Relaxed structures from a DFT study of Ti(OiPr)4 adsorbed on amorphous Si3N4 with 4.3 NH2 and 4.3 NH per nm²

They can include metastable forms and reference structures, such as a clean host or a free molecule. Learned potentials proposed many of the starting structures, and made any amorphous part.

The free adsorbate (C12H28O4Ti), relaxed in r2SCAN+rVV10:
45
C12H28O4Ti
Ti 0.18 -0.044 -0.803
C -1.826 -2.377 1.138
C -0.932 -1.333 1.788
C -0.093 -1.908 2.916
O -0.071 -0.775 0.819
H -2.387 -1.936 0.313
H -1.217 -3.192 0.742
H -2.531 -2.789 1.862
H -1.559 -0.522 2.186
H 0.539 -2.714 2.536
H 0.549 -1.138 3.344
H -0.73 -2.31 3.705
C -3.499 1.024 -2.475
C -2.347 1.331 -1.535
C -2.813 1.535 -0.101
O -1.419 0.26 -1.595
H -3.13 0.863 -3.487
H -4.016 0.12 -2.148
H -4.214 1.849 -2.49
H -1.835 2.242 -1.876
H -1.964 1.746 0.553
H -3.514 2.369 -0.034
H -3.312 0.633 0.261
C 1.918 -3.332 -1.126
C 2.302 -1.973 -1.688
C 3.324 -1.262 -0.813
O 1.142 -1.18 -1.838
H 2.79 -3.986 -1.057
H 1.494 -3.209 -0.126
H 1.173 -3.809 -1.762
H 2.725 -2.106 -2.693
H 2.927 -1.14 0.2
H 3.552 -0.275 -1.218
H 4.25 -1.836 -0.749
C 1.538 2.109 1.702
C 1.607 2.518 0.24
C 0.925 3.851 -0.018
O 1.011 1.535 -0.575
H 2.037 2.849 2.33
H 2.015 1.14 1.854
H 0.496 2.027 2.02
H 2.662 2.594 -0.06
H 1.405 4.648 0.553
H 0.97 4.103 -1.077
H -0.125 3.796 0.28
